Relaxed structures: P-3m1 La2O2S(0001) on Fm-3m CaSe(100)

6 cells of La2O2S(0001) on 5 of CaSe(100), with [11-20] along [011]; the film is strained by +3.6% and −0.4% in the plane and −1.2% along its normal. The learned potential PET-MAD placed the film on the substrate, for up to three pairs of terminations. DFT then relaxed up to 6 Å on each side of the interface, with the rest of the substrate held and the rest of the film rigid, and the same atoms of each slab alone.

The interface (35 Ca, 36 La, 36 O, 18 S and 35 Se atoms), relaxed in r2SCAN+rVV10:
160
Lattice="4.1864 0 0 0 20.9318 0 0 0 53.76" pbc="T T F"
Se 2.094 2.092 7.373
Se 2.094 6.279 7.373
Se 2.094 10.465 7.373
Se 2.094 14.651 7.373
Se 2.094 18.838 7.373
Ca 0.001 -0.001 7.485
Ca 0.001 4.185 7.485
Ca 0.001 8.372 7.485
Ca 0.001 12.558 7.485
Ca 0.001 16.744 7.485
Ca 2.094 2.093 10.338
Ca 2.094 6.279 10.338
Ca 2.094 10.466 10.338
Ca 2.094 14.652 10.338
Ca 2.094 18.838 10.338
Se 4.185 -0.001 10.38
Se 4.185 4.186 10.38
Se 4.185 8.372 10.38
Se 4.185 12.559 10.38
Se 4.185 16.745 10.38
Ca 0 0 13.317
Se 2.093 2.093 13.317
Ca 0 4.186 13.317
Se 2.093 6.279 13.317
Ca 0 8.373 13.317
Se 2.093 10.466 13.317
Ca 0 12.559 13.317
Se 2.093 14.652 13.317
Ca 0 16.745 13.317
Se 2.093 18.839 13.317
Se 0 0 16.278
Ca 2.093 2.093 16.278
Se 0 4.186 16.278
Ca 2.093 6.279 16.278
Se 0 8.373 16.278
Ca 2.093 10.466 16.278
Se 0 12.559 16.278
Ca 2.093 14.652 16.278
Se 0 16.745 16.278
Ca 2.093 18.839 16.278
Ca 0 0 19.238
Se 2.093 2.093 19.238
Ca 0 4.186 19.238
Se 2.093 6.279 19.238
Ca 0 8.373 19.238
Se 2.093 10.466 19.238
Ca 0 12.559 19.238
Se 2.093 14.652 19.238
Ca 0 16.745 19.238
Se 2.093 18.839 19.238
Se 0.018 12.519 22.143
Se 0.003 0.028 22.246
Ca 2.093 2.115 22.203
Se 4.18 4.214 22.166
Ca 2.083 6.302 22.154
Se 4.18 8.373 22.16
Ca 2.096 10.453 22.179
Ca 2.121 14.633 22.164
Se 0.019 16.737 22.228
Ca 2.099 18.837 22.287
Ca 4.029 4.348 25.077
Se 2.047 6.353 25.124
Ca 0.038 8.383 25.097
Ca 0.023 12.452 25.071
Se 2.193 14.503 25.053
Ca 0.173 0.13 25.22
Se 2.106 2.251 25.194
Se 2.083 10.39 25.211
Ca 0.072 16.536 25.22
Se 2.062 18.853 25.299
O 3.893 12.226 27.302
O 3.553 4.486 27.428
O 0.301 8.244 27.396
O 0.383 15.635 27.445
O 0.575 0.8 27.592
La 0.984 3.138 28.127
La 3.018 6.734 28.123
La 2.974 14.149 28.099
La 0.721 10.43 28.173
O 3.043 18.601 28.231
La 2.789 20.79 28.374
La 0.888 17.571 28.537
S 0.91 5.778 30.089
S 2.884 9.326 30.055
S 0.911 12.828 30.138
S 3.004 2.326 30.151
S 2.947 16.217 30.295
S 0.832 19.858 30.376
La 0.87 1.175 32.139
La 2.968 4.66 32.1
La 0.865 8.168 32.097
La 2.96 11.681 32.083
La 0.867 15.121 32.116
La 2.954 18.616 32.135
O 2.962 0.039 32.735
O 0.869 3.528 32.735
O 2.962 7.016 32.735
O 0.869 10.505 32.735
O 2.962 13.993 32.735
O 0.869 17.482 32.735
O 0.865 1.169 34.495
O 2.959 4.657 34.495
O 0.865 8.146 34.495
O 2.959 11.634 34.495
O 0.865 15.123 34.495
O 2.959 18.612 34.495
La 2.961 0.024 35.117
La 0.868 3.513 35.117
La 2.961 7.001 35.117
La 0.868 10.49 35.117
La 2.961 13.979 35.117
La 0.868 17.467 35.117
S 2.961 2.348 37.037
S 0.868 5.836 37.037
S 2.961 9.325 37.037
S 0.868 12.814 37.037
S 2.961 16.302 37.037
S 0.868 19.791 37.037
La 0.869 1.183 38.956
La 2.962 4.672 38.956
La 0.869 8.161 38.956
La 2.962 11.649 38.956
La 0.869 15.138 38.956
La 2.962 18.626 38.956
O 2.962 0.039 39.579
O 0.869 3.528 39.579
O 2.962 7.016 39.579
O 0.869 10.505 39.579
O 2.962 13.993 39.579
O 0.869 17.482 39.579
O 0.865 1.169 41.34
O 2.959 4.657 41.34
O 0.865 8.146 41.34
O 2.959 11.634 41.34
O 0.865 15.123 41.34
O 2.959 18.612 41.34
La 2.957 0.028 41.959
La 0.864 3.516 41.959
La 2.957 7.005 41.959
La 0.864 10.494 41.959
La 2.957 13.982 41.959
La 0.864 17.471 41.959
S 2.956 2.356 43.899
S 0.863 5.845 43.899
S 2.956 9.334 43.899
S 0.863 12.822 43.899
S 2.956 16.311 43.899
S 0.863 19.799 43.899
La 0.865 1.196 45.844
La 2.958 4.685 45.844
La 0.865 8.174 45.844
La 2.958 11.662 45.844
La 0.865 15.151 45.844
La 2.958 18.64 45.844
O 2.961 0.016 46.392
O 0.868 3.505 46.392
O 2.961 6.993 46.392
O 0.868 10.482 46.392
O 2.961 13.971 46.392
O 0.868 17.459 46.392

The strained slab of P-3m1 La2O2S(0001) alone (36 La, 36 O and 18 S atoms), relaxed in r2SCAN+rVV10:
90
Lattice="4.1864 0 0 0 20.9318 0 0 0 32" pbc="T T F"
O 0.885 1.187 6.678
O 2.978 4.676 6.678
O 0.885 8.165 6.678
O 2.978 11.653 6.678
O 0.885 15.142 6.678
O 2.978 18.631 6.678
La 2.979 0.013 7.224
La 0.885 3.502 7.224
La 2.979 6.99 7.224
La 0.885 10.479 7.224
La 2.979 13.968 7.224
La 0.885 17.456 7.224
S 2.979 2.342 9.15
S 0.886 5.831 9.15
S 2.979 9.32 9.15
S 0.886 12.808 9.15
S 2.979 16.297 9.15
S 0.886 19.786 9.15
La 0.886 1.183 11.07
La 2.979 4.672 11.07
La 0.886 8.16 11.07
La 2.979 11.649 11.07
La 0.886 15.138 11.07
La 2.979 18.626 11.07
O 2.981 0.041 11.697
O 0.888 3.529 11.697
O 2.981 7.018 11.697
O 0.888 10.506 11.697
O 2.981 13.995 11.697
O 0.888 17.484 11.697
O 0.885 1.17 13.457
O 2.978 4.659 13.457
O 0.885 8.148 13.457
O 2.978 11.636 13.457
O 0.885 15.125 13.457
O 2.978 18.613 13.457
La 2.98 0.026 14.079
La 0.887 3.514 14.079
La 2.98 7.003 14.079
La 0.887 10.492 14.079
La 2.98 13.98 14.079
La 0.887 17.469 14.079
S 2.98 2.349 15.999
S 0.887 5.838 15.999
S 2.98 9.327 15.999
S 0.887 12.815 15.999
S 2.98 16.304 15.999
S 0.887 19.793 15.999
La 0.888 1.185 17.918
La 2.981 4.673 17.918
La 0.888 8.162 17.918
La 2.981 11.651 17.918
La 0.888 15.139 17.918
La 2.981 18.628 17.918
O 2.981 0.041 18.541
O 0.888 3.529 18.541
O 2.981 7.018 18.541
O 0.888 10.506 18.541
O 2.981 13.995 18.541
O 0.888 17.484 18.541
O 0.885 1.17 20.302
O 2.978 4.659 20.302
O 0.885 8.148 20.302
O 2.978 11.636 20.302
O 0.885 15.125 20.302
O 2.978 18.613 20.302
La 2.976 0.029 20.921
La 0.883 3.518 20.921
La 2.976 7.007 20.921
La 0.883 10.495 20.921
La 2.976 13.984 20.921
La 0.883 17.473 20.921
S 2.975 2.358 22.861
S 0.882 5.847 22.861
S 2.975 9.335 22.861
S 0.882 12.824 22.861
S 2.975 16.312 22.861
S 0.882 19.801 22.861
La 0.884 1.198 24.805
La 2.977 4.687 24.805
La 0.884 8.175 24.805
La 2.977 11.664 24.805
La 0.884 15.153 24.805
La 2.977 18.641 24.805
O 2.98 0.018 25.354
O 0.887 3.506 25.354
O 2.98 6.995 25.354
O 0.887 10.484 25.354
O 2.98 13.972 25.354
O 0.887 17.461 25.354
